Relaxed crystal structures

InCrTeO6 (P-31c), relaxed in r2SCAN:
{"group": "P-31c", "cell": {"a": 5.093, "c": 9.165}, "sites": [["In", "2b", 0, 0, 0], ["Cr", "2c", "1/3", "2/3", 0.25], ["Te", "2d", "2/3", "1/3", 0.25], ["O", "12i", 0.0069, 0.3592, 0.6351]]}

InCrTeO6 (P321), relaxed in r2SCAN:
{"group": "P321", "cell": {"a": 8.691, "c": 4.7}, "sites": [["In", "3e", 0.6359, 0, 0], ["Cr", "3f", 0.3043, 0, 0.5], ["Te", "1a", 0, 0, 0], ["Te", "2d", "1/3", "2/3", 0.5066], ["O", "6g", 0.1001, 0.8882, 0.7697], ["O", "6g", 0.4699, 0.5916, 0.7298], ["O", "6g", 0.226, 0.7746, 0.2858]]}
